Relaxed structures: I4/mmm Bi2O2Te(112) on P42/nmc ZrO2(001)

2 cells of Bi2O2Te(112) on 6 of ZrO2(001), with [11-1] along [100]; the film is strained by +3.6% and −4.2% in the plane and +0.7% along its normal. The learned potential PET-MAD placed the film on the substrate, for up to three pairs of terminations. DFT then relaxed up to 6 Å on each side of the interface, with the rest of the substrate held and the rest of the film rigid, and the same atoms of each slab alone.

The strained slab of I4/mmm Bi2O2Te(112) alone (36 Bi, 36 O and 18 Te atoms), relaxed in r2SCAN+rVV10:
90
Lattice="7.1917 0 0 0 10.7875 0 0 0 34.56" pbc="T T F"
Bi 6.941 1.759 6.583
Bi 6.941 7.153 6.583
Te 5.147 4.457 6.831
Te 5.147 9.851 6.831
O 1.455 0.46 7.101
O 1.456 3.061 7.098
O 1.456 5.854 7.101
O 1.455 8.456 7.097
Bi 3.12 1.763 7.713
Bi 3.12 7.157 7.713
Bi 0.981 4.455 8.712
Bi 0.981 9.849 8.712
O 2.752 0.419 9.527
Te 6.316 1.758 9.481
O 2.752 3.098 9.529
O 2.752 5.813 9.527
Te 6.316 7.152 9.481
O 2.753 8.492 9.529
Bi 4.46 4.464 10.181
Bi 4.46 9.858 10.182
Bi 2.227 1.75 11.368
Bi 2.227 7.144 11.368
O 3.916 0.411 12.095
O 3.918 3.104 12.095
Te 0.313 4.456 12.104
O 3.916 5.805 12.095
O 3.918 8.498 12.095
Te 0.313 9.85 12.104
Bi 5.654 1.79 12.849
Bi 5.654 7.184 12.849
Bi 3.382 4.433 13.916
Bi 3.382 9.827 13.916
O 5.099 0.407 14.685
Te 1.494 1.759 14.694
O 5.097 3.108 14.685
O 5.099 5.801 14.685
Te 1.494 7.153 14.694
O 5.097 8.502 14.685
Bi 6.835 4.487 15.438
Bi 6.835 9.88 15.438
Bi 4.563 1.736 16.506
Bi 4.563 7.13 16.506
O 6.278 0.411 17.275
O 6.28 3.104 17.274
Te 2.675 4.456 17.284
O 6.278 5.805 17.275
O 6.28 8.498 17.274
Te 2.675 9.85 17.284
Bi 0.825 1.79 18.028
Bi 0.825 7.184 18.028
Bi 5.745 4.433 19.095
Bi 5.745 9.827 19.095
O 0.269 0.407 19.864
Te 3.856 1.759 19.873
O 0.268 3.108 19.864
O 0.269 5.801 19.864
Te 3.856 7.153 19.873
O 0.268 8.502 19.864
Bi 2.006 4.487 20.618
Bi 2.006 9.88 20.618
Bi 6.926 1.736 21.685
Bi 6.926 7.13 21.685
O 1.449 0.411 22.454
O 1.45 3.104 22.454
Te 5.037 4.456 22.463
O 1.449 5.805 22.454
O 1.45 8.498 22.454
Te 5.037 9.85 22.463
Bi 3.187 1.79 23.207
Bi 3.187 7.184 23.207
Bi 0.929 4.463 24.324
Bi 0.929 9.857 24.324
O 2.612 0.43 25.023
O 2.615 3.113 25.022
O 2.612 5.824 25.023
O 2.615 8.507 25.022
Te 6.229 1.772 25.063
Te 6.229 7.166 25.063
Bi 4.399 4.47 25.865
Bi 4.399 9.864 25.865
Bi 2.241 1.767 26.843
Bi 2.241 7.161 26.843
O 3.893 0.469 27.467
O 3.894 3.072 27.466
O 3.893 5.862 27.467
O 3.894 8.465 27.466
Te 0.163 4.467 27.709
Te 0.163 9.861 27.709
Bi 5.62 1.773 27.947
Bi 5.62 7.166 27.947
